Relaxed crystal structures

Si3As4 (I-42m), relaxed in r2SCAN:
{"group": "I-42m", "cell": {"a": 5.347, "c": 10.689}, "sites": [["Si", "2b", 0, 0, 0.5], ["Si", "4d", 0, 0.5, 0.25], ["As", "8i", 0.229, 0.229, 0.1133]]}

SiTe3 (Pnma), relaxed in r2SCAN:
{"group": "Pnma", "cell": {"a": 6.58, "b": 11.366, "c": 7.595}, "sites": [["Si", "4c", 0.0074, 0.25, 0.0922], ["Te", "4c", 0.1206, 0.25, 0.4098], ["Te", "8d", 0.129, 0.0764, 0.9116]]}
